Orthorhombic Cs2Na4CuAgO4 from first principles

This crystal was built from CsNa2CuO2 (I4/mmm; itself a constructed crystal) by replacing 50% of the Cu by Ag in an ordered pattern.

How was it computed?
VASP relaxed the cell in HSE06, with PBE PAW potentials (O, Na_pv, Cu, Ag, Cs_sv), a 520 eV cutoff, Gaussian smearing of 0.02 eV, 25% exact exchange screened at 0.2 1/Å, and energies, forces and stresses corrected to twice the k-points along each axis by r2SCAN's change. A copy was also relaxed with r2SCAN (VASP).

Computing times, on virtual CPUs of a shared Intel Xeon server
Method | k-points | One run
HSE06 (VASP) | 2×2×2 | 8.9 min on 2 CPUs
r2SCAN (VASP) | 5×5×4 | 4.1 min on 8 CPUs
rSCAN (VASP) | 5×5×4 | 11 min on 2 CPUs
MS1 (VASP) | 5×5×4 | 10 min on 2 CPUs
DD-RSH-CAM (VASP) | 3×3×2 | 3.2 min on 12 CPUs
One run is the wall time to compute the 12-atom cell from scratch, at fixed geometry with those k-points, plus any analysis of its bands, orbitals and charges, which differs between methods. One run of DD-RSH-CAM (VASP) leaves out the run for its permittivity. Semilocal runs correct the energies, forces and stresses of HSE06 (VASP) for a coarse k-mesh, and a single run's time leaves them out.

Optical values are for the mean permittivity over polarisations, from direct transitions, broadened by 0.1 eV or more, and lack excitons, local fields and phonons. They have a k-mesh of their own (8×8×6), which can leave them a few per cent off. For HSE06 they come from its own bands, often on a coarser mesh. The onset of absorption is not the band gap. In tests on known crystals, it was typically 23% too low in PBEsol and 8% too low in r2SCAN, but 9% too high with the hybrid HSE06. The HSE06 k-mesh is coarse, which can put its gap about 0.1 eV off.

What does the calculation predict?
Method | Band gap (eV) | Formation energy (eV/atom) | Volume per atom (Å³) | Onset of strong absorption (10 per μm), in eV
HSE06 | 3.18 | −1.023 | 18.70 | 4.17
r2SCAN | 2.07 | −1.173 | 18.35 | 3.51

In HSE06 the gap is indirect; the valence edge is mainly O p and Cu d. The hybrid DD-RSH-CAM in the program VASP disagrees on the band gap, giving 4.67 eV.

What is known of its stability?
At 0 K, PBEsol in the program VASP finds no imaginary vibration at the zone centre, though the machine-learned potential MACE-MPA-0+D3(BJ) finds it unstable, with imaginary vibration at the zone centre (down to 33i cm⁻¹).

Where are the atoms?
{"space_group": "Cmmm (No. 65)", "abc_angstrom": [6.612, 10.256, 6.617], "angles": [90, 90, 90], "sites": [["O", "4i", 0, 0.3038, 0], ["O", "4j", 0, 0.1764, 0.5], ["Na", "8m", 0.25, 0.25, 0.2502], ["Ag", "2b", 0, 0.5, 0], ["Cu", "2d", 0, 0, 0.5], ["Cs", "2a", 0, 0, 0], ["Cs", "2c", 0, 0.5, 0.5]]}